Relaxed point defects in Ca4P2O9 (P21)

Each is one defect in a periodic cell, named by the atoms that it adds and removes. Nearby atoms may have rearranged, and its site needn't be the most stable one. Unless it was free, the lattice is the bulk crystal's, which may come from another functional.

Cr in place of one P atom (Ca32CrO72P15, charge -3, atomic moments summing to 3.2 μB), loosely relaxed in r2SCAN:
120
Lattice="6.8549 0 9.4341 7.1427 0 -9.4276 0 11.9442 0" pbc="T T T"
Ca 6.895 3.231 -8.38
O 7.658 6.496 -6.985
O 6.836 9.541 -6.702
P 8.736 5.58 -6.411
Ca 7.191 11.897 -6.01
O 6.392 2.3 -5.882
P 5.033 3.03 -5.877
O 10.031 9.672 -5.055
O 8.49 5.133 -4.961
Ca 8.666 2.77 -4.934
O 5.374 6.627 -4.835
O 8.655 0.662 -4.614
O 4.723 3.691 -4.548
O 5.571 11.168 -4.485
Ca 5.318 8.774 -4.405
Ca 3.662 5.728 -3.824
Ca 10.63 5.832 -3.849
Cr 9.035 8.796 -3.68
Ca 7.002 6.219 -3.43
O 7.212 8.456 -3.333
O 3.243 8.018 -3.155
O 4.082 0.577 -3.053
O 11.152 0.552 -3.012
O 10.606 7.866 -3.011
P 5.334 11.634 -3.036
O 7.34 3.463 -2.761
O 2.697 3.014 -2.743
O 9.76 3.082 -2.716
Ca 8.869 0.308 -2.389
Ca 1.852 0.484 -2.42
O 6.445 0.55 -2.449
Ca 5.147 2.735 -2.387
Ca 12.131 2.784 -2.379
O 2.068 10.07 -2.374
O 1.906 5.365 -2.102
O 8.828 5.368 -2.106
O 9.124 10.149 -2.108
O 5.117 10.401 -2.144
O 12.367 10.47 -2.054
P 1.613 3.845 -2.04
P 8.624 3.836 -2.019
O 4.983 5.041 -1.978
O 12.02 5.137 -1.982
O 5.758 7.298 -1.38
Ca 7.288 9.295 -1.167
Ca 10.627 8.856 -1.05
Ca 3.79 8.675 -0.921
P 5.284 5.964 -0.787
P 12.387 6.033 -0.79
O 1.549 3.455 -0.555
O 8.601 3.491 -0.516
Ca 5.24 0.074 -0.131
Ca 12.244 0.088 -0.129
O 5.138 2.293 -0.139
O 12.143 2.295 -0.136
O 0.581 11.468 -0.099
O 2.885 0.466 -0.025
O 9.899 0.506 0.036
O 11.151 6.462 0.017
O 7.541 11.576 0.012
O 6.387 5.385 0.111
Ca 1.623 6.136 0.129
Ca 8.737 6.115 0.11
O 4.024 6.228 0.063
O 13.352 5.323 0.176
O 1.878 8.304 0.167
O 8.781 8.253 0.195
O 5.492 9.639 0.37
O 12.416 9.511 0.494
P 1.657 0.092 0.833
P 8.672 0.143 0.891
Ca 3.234 2.77 0.968
Ca 10.255 2.753 0.977
Ca 6.764 3.244 1.018
O 1.126 1.384 1.507
O 8.2 1.435 1.618
P 5.412 9.763 1.897
P 12.375 9.807 1.996
O 1.998 11.093 1.983
O 9.03 11.102 2.015
O 12.07 11.33 2.129
O 1.665 4.291 2.151
O 8.679 4.296 2.198
O 4.997 11.243 2.152
O 4.944 4.032 2.353
O 11.916 4.048 2.388
Ca 5.15 6.386 2.394
Ca 12.153 6.425 2.402
O 4.433 8.699 2.377
Ca 8.87 8.714 2.36
O 7.507 6.5 2.459
Ca 1.982 8.723 2.503
O 6.731 9.571 2.644
O 11.295 8.949 2.664
O 2.902 6.35 2.927
O 9.894 6.421 2.864
P 8.609 5.614 3.013
O 10.73 2.047 3.221
O 3.71 2.077 3.214
Ca 7.019 11.887 3.397
O 6.24 2.275 3.522
P 4.891 3.033 3.538
Ca 3.378 11.742 3.937
Ca 10.347 11.751 3.883
Ca 8.505 2.78 4.386
O 8.434 5.208 4.489
O 5.328 6.631 4.561
O 9.342 9.665 4.582
O 8.523 0.672 4.794
O 4.624 3.712 4.865
Ca 4.92 8.781 4.953
O 5.564 11.157 4.997
O 7.603 8.321 5.89
P 8.962 9.023 5.916
Ca 6.806 6.069 6.007
P 5.306 11.677 6.415
O 7.17 3.595 6.619
O 6.377 0.692 6.942
O 6.023 7.237 8.068
Ca 7.108 9.26 8.422

Cr in place of one P atom (Ca32CrO72P15, charge -2, atomic moments summing to 2.6 μB), loosely relaxed in r2SCAN:
120
Lattice="6.8549 0 9.4341 7.1427 0 -9.4276 0 11.9442 0" pbc="T T T"
Ca 6.895 3.24 -8.388
O 7.663 6.55 -6.951
O 6.849 9.546 -6.684
P 8.74 5.624 -6.386
Ca 7.18 11.931 -6.033
O 6.403 2.317 -5.884
P 5.038 3.041 -5.878
O 9.97 9.634 -5.107
Ca 8.665 2.784 -4.935
O 8.508 5.191 -4.927
O 5.409 6.633 -4.812
O 8.654 0.657 -4.605
O 4.734 3.702 -4.548
O 5.589 11.176 -4.495
Ca 5.375 8.776 -4.395
Ca 3.657 5.74 -3.845
Ca 10.662 5.777 -3.826
Cr 9.09 9.039 -3.599
Ca 6.97 6.138 -3.373
O 7.338 8.406 -3.366
O 3.252 8.031 -3.197
O 10.508 7.899 -3.084
O 4.086 0.55 -3.035
O 11.121 0.518 -3.011
P 5.352 11.63 -3.043
O 7.34 3.496 -2.764
O 2.708 3.011 -2.729
O 9.752 3.06 -2.712
O 6.452 0.561 -2.455
Ca 8.851 0.388 -2.362
Ca 1.846 0.479 -2.423
Ca 5.139 2.74 -2.382
Ca 12.137 2.761 -2.376
O 2.08 10.066 -2.378
O 5.176 10.372 -2.171
O 1.913 5.367 -2.109
O 8.862 5.364 -2.094
O 9.088 10.149 -2.092
O 12.327 10.437 -2.055
P 1.625 3.844 -2.031
P 8.63 3.834 -2.011
O 4.985 5.058 -1.983
O 12.021 5.115 -1.97
O 5.765 7.307 -1.404
Ca 7.262 9.244 -1.123
Ca 3.771 8.688 -0.964
Ca 10.665 8.777 -1.008
P 5.288 5.976 -0.791
P 12.38 6.031 -0.79
O 1.568 3.484 -0.536
O 8.594 3.483 -0.513
Ca 5.243 0.083 -0.136
Ca 12.243 0.083 -0.125
O 5.135 2.294 -0.14
O 12.146 2.29 -0.135
O 0.579 11.461 -0.104
O 2.882 0.467 -0.035
O 9.889 0.489 0.017
O 11.139 6.439 0.022
O 7.544 11.541 0
O 6.392 5.402 0.107
Ca 1.658 6.103 0.13
Ca 8.738 6.088 0.136
O 4.038 6.25 0.065
O 1.866 8.285 0.128
O 13.376 5.362 0.171
O 8.802 8.239 0.187
O 5.458 9.63 0.363
O 12.429 9.48 0.511
P 1.654 0.097 0.82
P 8.667 0.127 0.883
Ca 10.255 2.74 0.979
Ca 3.24 2.764 0.969
Ca 6.756 3.238 1.021
O 1.122 1.385 1.501
O 8.187 1.419 1.602
P 5.405 9.766 1.889
P 12.384 9.798 2.009
O 1.999 11.097 1.973
O 9.034 11.095 2.01
O 4.995 11.247 2.146
O 12.074 11.321 2.125
O 1.666 4.338 2.175
O 8.681 4.306 2.188
O 4.933 4.032 2.359
O 11.92 4.056 2.385
Ca 5.151 6.384 2.404
Ca 12.154 6.436 2.419
Ca 1.959 8.735 2.376
O 4.426 8.715 2.403
Ca 8.879 8.713 2.366
O 7.513 6.508 2.469
O 6.731 9.568 2.619
O 11.31 8.941 2.69
O 9.897 6.418 2.905
P 8.608 5.612 3.025
O 2.898 6.412 2.968
O 3.702 2.076 3.217
O 10.74 2.051 3.225
Ca 7.018 11.876 3.408
O 6.235 2.274 3.525
P 4.886 3.029 3.541
Ca 10.345 11.747 3.88
Ca 3.369 11.767 3.907
Ca 8.503 2.777 4.394
O 8.42 5.19 4.494
O 5.326 6.616 4.585
O 9.295 9.687 4.562
O 8.522 0.672 4.796
O 4.617 3.701 4.872
Ca 4.934 8.751 4.905
O 5.515 11.124 4.989
O 7.602 8.318 5.9
P 8.958 9.031 5.897
Ca 6.824 6.062 6.017
P 5.275 11.645 6.413
O 7.177 3.58 6.642
O 6.355 0.652 6.929
O 5.936 7.264 8.029
Ca 7.099 9.251 8.39

Cr in place of one P atom (Ca32CrO72P15, atomic moments summing to 0.9 μB), loosely relaxed in r2SCAN:
120
Lattice="6.8549 0 9.4341 7.1427 0 -9.4276 0 11.9442 0" pbc="T T T"
Ca 6.901 3.258 -8.427
O 7.659 6.554 -6.972
O 6.822 9.537 -6.695
P 8.743 5.638 -6.415
Ca 7.196 11.908 -6.015
O 6.412 2.306 -5.919
P 5.061 3.054 -5.887
Ca 8.67 2.789 -5.039
O 8.512 5.176 -4.963
O 9.403 9.785 -4.989
O 5.425 6.647 -4.818
O 8.687 0.69 -4.618
O 4.811 3.738 -4.553
O 5.618 11.126 -4.464
Ca 5.336 8.747 -4.409
Ca 3.633 5.736 -3.885
Ca 10.654 5.747 -3.897
Cr 9.057 9.042 -3.542
Ca 6.91 5.919 -3.42
O 7.548 8.279 -3.448
O 3.248 8.012 -3.204
O 10.395 7.999 -3.208
O 4.103 0.477 -2.983
O 11.101 0.479 -2.95
P 5.39 11.596 -3.016
O 7.338 3.535 -2.769
O 2.736 3.009 -2.743
O 9.737 3.016 -2.744
O 6.483 0.556 -2.459
Ca 1.851 0.455 -2.411
Ca 8.851 0.517 -2.398
Ca 5.138 2.736 -2.387
Ca 12.139 2.749 -2.384
O 2.064 10.031 -2.368
O 9.082 10.108 -2.199
O 1.917 5.358 -2.139
O 8.909 5.365 -2.141
O 5.275 10.332 -2.125
O 12.313 10.337 -2.141
P 1.65 3.831 -2.04
P 8.652 3.837 -2.036
O 4.986 5.098 -2.002
O 12.004 5.115 -2.011
O 5.825 7.347 -1.474
O 12.908 7.341 -1.491
Ca 3.753 8.691 -0.968
Ca 10.743 8.711 -0.957
Ca 7.221 9.242 -0.975
P 5.32 6.034 -0.829
P 12.349 6.049 -0.841
O 1.605 3.495 -0.542
O 8.617 3.498 -0.537
O 5.151 2.297 -0.151
Ca 5.254 0.099 -0.119
Ca 12.249 0.098 -0.124
O 12.141 2.296 -0.148
O 0.58 11.454 -0.084
O 9.879 0.437 -0.006
O 2.892 0.455 -0.036
O 4.086 6.361 0.036
O 11.112 6.412 0.004
O 7.552 11.446 -0.018
O 6.414 5.446 0.068
O 13.411 5.437 0.08
Ca 1.716 6.066 0.108
Ca 8.734 6.069 0.115
O 1.852 8.263 0.125
O 8.841 8.259 0.163
O 5.386 9.465 0.539
O 12.396 9.502 0.51
P 1.665 0.098 0.826
P 8.657 0.087 0.865
Ca 10.252 2.736 0.981
Ca 3.259 2.755 0.959
Ca 6.767 3.263 1
O 1.146 1.392 1.506
O 8.153 1.393 1.538
P 5.348 9.805 2.036
P 12.356 9.813 2.014
O 2.019 11.094 1.978
O 9.01 11.087 2.025
O 1.695 4.365 2.131
O 8.699 4.359 2.124
O 5.066 11.331 2.131
O 12.066 11.335 2.139
Ca 1.865 8.723 2.333
O 4.951 4.074 2.356
O 11.938 4.064 2.367
Ca 5.148 6.438 2.407
Ca 12.144 6.433 2.405
Ca 8.863 8.717 2.388
O 7.511 6.541 2.465
O 4.272 8.965 2.731
O 11.286 8.954 2.698
O 6.664 9.531 2.776
P 8.603 5.628 3.009
O 2.894 6.448 2.974
O 9.893 6.445 2.959
O 3.731 2.103 3.222
O 10.733 2.086 3.252
Ca 7.036 11.92 3.412
O 6.262 2.307 3.513
P 4.917 3.064 3.533
Ca 3.37 11.798 3.861
Ca 10.359 11.753 3.896
Ca 8.524 2.772 4.402
O 8.389 5.16 4.461
O 5.321 6.646 4.608
O 9.302 9.682 4.571
O 8.538 0.67 4.813
O 4.653 3.738 4.868
Ca 5.325 8.751 5.026
O 5.455 11.152 4.952
O 7.593 8.298 5.871
P 8.957 9.014 5.895
Ca 6.812 5.944 6.005
P 5.251 11.611 6.408
O 7.195 3.542 6.65
O 6.343 0.582 6.949
Ca 7.095 9.251 8.42

Cr in place of one P atom (Ca64CrO144P31, charge +1), relaxed in r2SCAN:
240
Lattice="0.1439 -11.9442 -9.4308 -0.1439 -11.9442 9.4308 -13.8537 0 -9.4373" pbc="T T T"
Ca -13.67 -11.966 -15.447
Ca -10.357 -12.146 -14.972
Ca -12.163 -9.168 -14.479
O -11.493 -14.18 -14.317
O -12.166 -11.26 -14.052
O -8.25 -12.735 -13.901
O -13.131 -15.588 -12.96
P -11.77 -14.858 -12.984
O -10.603 -15.844 -12.678
P -8.465 -12.288 -12.444
O -9.755 -11.47 -12.382
O -11.087 -8.883 -12.189
O -13.498 -8.422 -12.206
O -7.372 -11.382 -11.888
O -11.787 -13.843 -11.809
Ca -12.01 -11.481 -11.845
Ca -5.006 -11.486 -11.835
Ca -8.696 -9.213 -11.817
O -11.93 -18.538 -11.585
O -8.558 -13.567 -11.572
O -11.959 -6.549 -11.603
P -12.186 -8.085 -11.481
O -8.847 -6.838 -11.449
O -7.999 -16.538 -10.936
Ca -13.62 -14.642 -10.478
Ca -10.099 -15.185 -10.432
Ca -6.63 -14.649 -10.423
P -8.519 -17.842 -10.275
P -8.507 -5.904 -10.278
Ca -13.676 -2.691 -10.35
O -12.246 -20.406 -9.986
O -12.219 -8.402 -9.978
O -5.235 -8.443 -9.956
Ca -8.592 -11.838 -9.563
O -8.695 -9.644 -9.58
O -6.286 -12.461 -9.485
O -13.266 -12.45 -9.505
Ca -1.616 -11.84 -9.547
O -10.957 -11.493 -9.457
O -7.438 -18.434 -9.363
O -9.753 -17.498 -9.418
O -3.97 -11.524 -9.437
O -7.43 -6.499 -9.37
O -9.746 -5.55 -9.427
Ca -12.121 -17.83 -9.34
O -12.004 -15.629 -9.33
O -5.022 -15.627 -9.267
Ca -12.129 -5.876 -9.328
O -11.99 -3.664 -9.311
O -8.484 -14.432 -8.876
P -12.185 -11.851 -8.599
P -5.201 -11.87 -8.577
Ca -10.594 -21.149 -8.463
Ca -10.588 -9.189 -8.476
Ca -3.6 -9.209 -8.44
Ca -7.083 -8.678 -8.423
O -12.692 -22.5 -7.914
O -12.708 -10.552 -7.928
O -5.715 -10.566 -7.912
P -8.53 -14.065 -7.388
P -1.528 -14.065 -7.389
O -11.837 -12.795 -7.436
O -4.866 -12.811 -7.409
P -8.497 -2.131 -7.397
O -11.841 -0.864 -7.426
O -12.14 -19.515 -7.322
O -8.763 -12.532 -7.308
O -1.8 -12.54 -7.285
O -12.156 -7.586 -7.304
O -5.154 -7.592 -7.289
O -8.911 -19.826 -7.076
Ca -12.006 -15.175 -7.145
O -8.903 -7.856 -7.072
O -1.907 -7.867 -7.065
Ca -8.702 -17.473 -7.038
O -13.334 -17.334 -6.984
O -6.343 -17.35 -6.951
Ca -4.996 -15.176 -7.035
Ca -8.696 -5.499 -7.023
O -13.331 -5.392 -6.989
O -6.337 -5.403 -6.977
Ca -11.991 -3.225 -7.04
O -9.63 -14.854 -6.666
O -2.597 -14.905 -6.689
O -0.2 -14.357 -6.678
O -9.587 -2.972 -6.725
O -7.224 -14.377 -6.631
O -7.195 -2.419 -6.638
O -10.953 -17.428 -6.469
O -3.956 -17.446 -6.468
O -10.951 -5.495 -6.487
O -3.957 -5.502 -6.47
P -5.247 -18.262 -6.412
P -12.244 -18.247 -6.436
P -12.244 -6.306 -6.432
P -5.25 -6.313 -6.418
O -10.102 -21.818 -6.201
O -10.12 -9.83 -6.205
O -3.108 -9.837 -6.151
Ca -13.819 -11.958 -6.03
Ca -6.808 -11.946 -6.015
O -7.567 -21.58 -5.936
P -8.923 -20.846 -5.904
O -7.59 -9.62 -5.913
O -0.569 -9.624 -5.925
P -8.935 -8.864 -5.894
P -1.916 -8.871 -5.88
Ca -10.461 -12.064 -5.59
Ca -3.509 -12.132 -5.526
Ca -12.331 -9.146 -5.064
Ca -5.304 -21.108 -5.015
O -12.47 -18.716 -4.985
O -5.458 -18.725 -4.958
Ca -5.332 -9.154 -5.014
O -12.464 -6.762 -4.978
O -5.473 -6.766 -4.963
O -4.629 -14.179 -4.864
O -11.704 -14.098 -4.942
O -8.548 -17.231 -4.811
O -1.541 -17.23 -4.817
O -8.544 -5.278 -4.818
O -1.583 -5.27 -4.816
O -4.547 -2.271 -4.846
O -9.176 -20.168 -4.567
O -12.298 -11.266 -4.629
O -5.325 -11.256 -4.603
O -9.202 -8.19 -4.559
Ca -8.37 -15.12 -4.475
O -8.404 -12.731 -4.479
O -1.396 -12.738 -4.474
O -2.134 -8.173 -4.544
Ca -1.55 -15.128 -4.407
Ca -8.547 -3.177 -4.416
Ca -10.326 -18.205 -3.917
Ca -3.346 -18.121 -3.891
Ca -10.351 -6.169 -3.903
Ca -3.382 -6.206 -3.88
O -13.388 -15.643 -3.529
O -6.238 -15.623 -3.525
Cr -11.95 -14.855 -3.529
P -4.888 -14.867 -3.535
Ca -0.129 -6.118 -3.462
O -6.285 -3.634 -3.544
P -4.916 -2.931 -3.521
Ca -7.035 -17.963 -3.418
Ca -0.042 -17.932 -3.428
Ca -7.05 -5.991 -3.424
O -10.68 -15.879 -3.23
O -3.716 -15.841 -3.227
O -3.779 -3.945 -3.183
P -8.628 -12.309 -3.014
P -1.615 -12.291 -3.018
O -2.908 -11.477 -2.959
O -9.921 -11.499 -2.949
O -6.646 -20.35 -2.767
O -13.647 -8.424 -2.799
O -6.65 -8.41 -2.781
O -4.254 -20.893 -2.722
O -11.255 -8.953 -2.745
O -4.247 -8.914 -2.746
O -0.525 -11.384 -2.459
Ca -1.863 -21.147 -2.387
O -4.929 -13.857 -2.357
Ca -5.159 -11.491 -2.396
O -7.537 -11.411 -2.444
Ca -12.159 -11.327 -2.398
Ca -8.847 -9.198 -2.391
Ca -1.861 -9.218 -2.381
O -11.968 -13.766 -2.29
O -4.943 -1.915 -2.349
O -8.722 -13.607 -2.169
O -1.708 -13.572 -2.151
O -5.065 -18.531 -2.134
P -12.341 -8.117 -2.052
O -5.09 -6.577 -2.13
O -1.696 -1.641 -2.148
P -5.334 -20.058 -2.025
O -1.99 -18.784 -2.016
P -5.342 -8.107 -2.036
O -8.999 -6.836 -2.013
O -2.003 -6.835 -2.003
O -8.127 -16.54 -1.498
O -1.126 -16.544 -1.509
O -1.137 -4.59 -1.492
Ca -3.242 -15.192 -0.963
Ca -6.738 -14.649 -1.006
Ca -10.189 -15.217 -0.909
Ca -3.279 -3.251 -0.949
P -1.651 -17.846 -0.848
P -1.663 -5.892 -0.836
O -5.385 -8.453 -0.54
O -8.846 -9.65 -0.155
O -1.856 -21.592 -0.145
O -6.413 -12.46 -0.065
Ca -1.734 -11.851 -0.126
Ca -8.73 -11.841 -0.121
O -1.848 -9.654 -0.149
O -2.882 -17.496 0.011
O -13.437 -12.446 -0.044
O -11.113 -11.518 -0.03
O -4.099 -11.523 -0.011
O -2.898 -5.546 0.018
O -0.572 -18.443 0.063
Ca -5.252 -17.825 0.119
O -0.584 -6.49 0.072
Ca -5.269 -5.882 0.127
O -5.14 -15.626 0.155
O -8.57 -14.407 0.533
O -1.589 -14.404 0.515
O -1.648 -2.449 0.538
P -12.334 -11.862 0.848
P -5.331 -11.87 0.847
Ca -0.236 -20.626 1.008
Ca -3.741 -9.212 0.97
Ca -7.226 -8.682 1.003
Ca -0.238 -8.674 0.998
O -5.851 -10.567 1.508
P -1.639 -14.078 2.015
O -4.997 -12.811 2.016
O -8.92 -12.552 2.131
O -1.922 -12.554 2.129
O -5.298 -7.587 2.133
Ca -1.852 -17.447 2.394
Ca -5.14 -15.175 2.389
O -2.057 -7.878 2.361
Ca -1.849 -5.514 2.412
O -2.727 -14.919 2.697
O -0.326 -14.362 2.754
O -3.254 -9.87 3.232
Ca -6.958 -11.956 3.418
O -0.726 -9.627 3.521
P -2.084 -8.889 3.539
Ca -3.644 -12.135 3.885
O -5.453 -11.27 4.816
O -2.359 -8.209 4.871
Ca -1.909 -15.126 5.011
O -1.53 -12.753 4.958
P -1.745 -12.302 6.415
O -3.037 -11.49 6.482
O -0.653 -11.394 6.969

Cr in place of one P atom (Ca32CrO72P15, charge +1), loosely relaxed in HSE06:
120
Lattice="6.8549 0 9.4341 7.1427 0 -9.4276 0 11.9442 0" pbc="T T T"
Ca 6.903 3.261 -8.441
O 7.65 6.548 -6.966
O 6.818 9.536 -6.662
P 8.744 5.641 -6.428
Ca 7.175 11.932 -5.994
O 6.418 2.305 -5.891
P 5.074 3.055 -5.875
Ca 8.67 2.784 -5.065
O 8.53 5.168 -4.98
O 9.311 9.771 -4.908
O 5.415 6.659 -4.81
O 8.709 0.685 -4.621
O 4.832 3.751 -4.548
O 5.605 11.121 -4.451
Ca 5.268 8.747 -4.437
Ca 3.624 5.742 -3.881
Ca 10.671 5.693 -3.906
Ca 6.877 5.825 -3.466
O 7.638 8.241 -3.541
Cr 9.05 9.03 -3.513
O 3.254 8.016 -3.207
O 10.3 8.016 -3.204
P 5.402 11.577 -2.998
O 4.114 0.444 -2.925
O 11.089 0.449 -2.93
O 7.349 3.512 -2.752
O 2.737 3.011 -2.734
O 9.743 3.038 -2.748
O 6.496 0.542 -2.462
Ca 1.85 0.439 -2.416
Ca 8.845 0.605 -2.41
Ca 5.132 2.732 -2.376
Ca 12.152 2.738 -2.367
O 2.059 10.015 -2.371
O 9.008 10.107 -2.289
O 8.893 5.374 -2.157
O 12.278 10.288 -2.156
O 1.912 5.352 -2.145
O 5.314 10.306 -2.122
P 1.654 3.828 -2.033
P 8.659 3.849 -2.035
O 5 5.115 -2.003
O 12.001 5.11 -2.007
O 12.872 7.346 -1.492
O 5.869 7.353 -1.484
Ca 3.742 8.683 -0.969
Ca 10.799 8.667 -0.886
Ca 7.182 9.248 -0.878
P 12.346 6.044 -0.844
P 5.344 6.051 -0.837
O 1.617 3.503 -0.537
O 8.642 3.513 -0.541
O 5.149 2.302 -0.151
Ca 5.249 0.124 -0.112
Ca 12.264 0.113 -0.106
O 12.14 2.293 -0.142
O 0.59 11.434 -0.055
O 2.889 0.448 -0.006
O 9.875 0.42 -0.01
O 4.112 6.39 0.017
O 11.112 6.398 0.006
O 7.556 11.431 -0.016
O 6.421 5.448 0.064
O 13.415 5.443 0.064
Ca 1.729 6.06 0.091
Ca 8.727 6.076 0.102
O 1.849 8.255 0.124
O 8.863 8.276 0.145
O 12.422 9.492 0.533
O 5.342 9.464 0.569
P 1.663 0.093 0.85
P 8.655 0.086 0.862
Ca 3.264 2.746 0.958
Ca 10.264 2.736 0.99
Ca 6.77 3.265 0.985
O 1.138 1.385 1.518
O 8.151 1.391 1.519
P 12.367 9.818 2.03
O 2.016 11.094 2.006
O 9.001 11.091 2.025
O 1.7 4.375 2.12
O 8.692 4.379 2.114
P 5.318 9.831 2.056
O 12.079 11.334 2.141
O 5.086 11.358 2.134
Ca 1.843 8.719 2.299
O 4.969 4.068 2.369
O 11.957 4.055 2.379
Ca 5.142 6.407 2.42
Ca 12.142 6.407 2.422
Ca 8.868 8.725 2.389
O 7.502 6.552 2.472
O 11.282 8.971 2.697
O 4.232 9.042 2.783
O 6.635 9.521 2.781
O 9.882 6.456 2.946
P 8.598 5.639 3.001
O 2.887 6.459 2.953
O 3.744 2.106 3.225
O 10.746 2.095 3.27
Ca 7.04 0.001 3.429
O 6.27 2.3 3.523
P 4.933 3.056 3.536
Ca 3.389 11.827 3.848
Ca 10.354 11.768 3.897
Ca 8.525 2.777 4.423
O 8.388 5.165 4.449
O 5.294 6.663 4.627
O 9.291 9.675 4.574
O 8.546 0.676 4.821
O 4.674 3.728 4.87
Ca 5.471 8.767 4.954
O 5.446 11.151 4.964
O 7.607 8.275 5.869
P 8.959 9.004 5.895
Ca 6.809 5.925 5.994
P 5.232 11.578 6.425
O 7.201 3.53 6.666
O 6.329 0.526 6.982
Ca 7.099 9.246 8.424

Cr in place of one P atom (Ca32CrO72P15, atomic moments summing to 0.9 μB), loosely relaxed in HSE06:
120
Lattice="6.8549 0 9.4341 7.1427 0 -9.4276 0 11.9442 0" pbc="T T T"
Ca 6.899 3.257 -8.44
O 7.651 6.549 -6.964
O 6.82 9.539 -6.704
P 8.74 5.639 -6.417
Ca 7.188 11.916 -6.005
O 6.411 2.299 -5.905
P 5.065 3.045 -5.885
Ca 8.663 2.789 -5.025
O 8.518 5.179 -4.968
O 9.4 9.774 -4.978
O 5.42 6.648 -4.812
O 8.695 0.691 -4.625
O 4.813 3.73 -4.556
O 5.614 11.123 -4.457
Ca 5.34 8.743 -4.417
Ca 3.639 5.739 -3.881
Ca 10.658 5.76 -3.888
O 7.566 8.286 -3.466
Cr 9.054 9.05 -3.544
Ca 6.919 5.93 -3.428
O 3.239 8.012 -3.206
O 10.369 8.013 -3.208
O 4.113 0.474 -2.969
P 5.394 11.592 -3.011
O 11.11 0.477 -2.936
O 7.342 3.537 -2.755
O 2.734 3.021 -2.737
O 9.735 3.031 -2.736
O 6.49 0.549 -2.465
Ca 1.854 0.438 -2.429
Ca 8.854 0.502 -2.413
Ca 5.14 2.74 -2.379
Ca 12.144 2.753 -2.376
O 2.054 10.02 -2.377
O 9.066 10.106 -2.221
O 1.912 5.361 -2.137
O 8.903 5.369 -2.135
O 5.279 10.334 -2.123
O 12.317 10.338 -2.141
P 1.651 3.837 -2.033
P 8.652 3.845 -2.028
O 4.993 5.107 -2.001
O 12.008 5.124 -2.008
O 5.827 7.349 -1.465
O 12.91 7.343 -1.483
Ca 3.748 8.684 -0.97
Ca 10.737 8.708 -0.959
Ca 7.225 9.243 -0.969
P 5.326 6.036 -0.827
P 12.352 6.055 -0.841
O 1.613 3.503 -0.539
O 8.626 3.506 -0.534
Ca 5.255 0.106 -0.113
Ca 12.25 0.104 -0.118
O 5.149 2.292 -0.15
O 12.139 2.29 -0.148
O 0.581 11.449 -0.078
O 9.874 0.435 -0.005
O 2.885 0.453 -0.036
O 4.093 6.351 0.035
O 11.117 6.413 0.002
O 7.555 11.441 -0.016
O 6.416 5.442 0.063
O 13.408 5.437 0.075
Ca 1.714 6.073 0.102
Ca 8.734 6.077 0.111
O 1.855 8.26 0.127
O 8.844 8.257 0.157
O 5.381 9.475 0.533
O 12.386 9.511 0.51
P 1.661 0.101 0.825
P 8.654 0.091 0.862
Ca 3.263 2.749 0.96
Ca 10.258 2.729 0.98
Ca 6.763 3.262 0.989
O 1.142 1.392 1.497
O 8.149 1.393 1.528
P 5.349 9.809 2.027
P 12.356 9.817 2.012
O 2.015 11.099 1.974
O 9.009 11.094 2.019
O 1.689 4.37 2.133
O 8.695 4.36 2.124
O 5.072 11.33 2.13
O 12.071 11.335 2.139
Ca 1.865 8.729 2.326
O 4.96 4.062 2.365
O 11.948 4.052 2.374
Ca 5.144 6.415 2.425
Ca 12.141 6.411 2.423
Ca 8.864 8.721 2.378
O 7.505 6.532 2.47
O 4.279 8.971 2.723
O 11.289 8.963 2.696
O 6.664 9.533 2.759
O 9.886 6.443 2.941
P 8.602 5.626 3.004
O 2.886 6.45 2.962
O 3.736 2.099 3.222
O 10.74 2.083 3.251
Ca 7.033 11.926 3.423
O 6.259 2.3 3.529
P 4.918 3.054 3.538
Ca 3.369 11.799 3.853
Ca 10.354 11.758 3.892
Ca 8.519 2.772 4.417
O 8.397 5.159 4.454
O 5.313 6.652 4.615
O 9.296 9.677 4.571
O 8.544 0.673 4.807
O 4.651 3.731 4.867
Ca 5.321 8.751 5.014
O 5.448 11.15 4.958
O 7.591 8.293 5.858
P 8.95 9.007 5.889
Ca 6.819 5.952 5.993
P 5.254 11.608 6.413
O 7.198 3.545 6.664
O 6.351 0.572 6.942
Ca 7.097 9.249 8.431
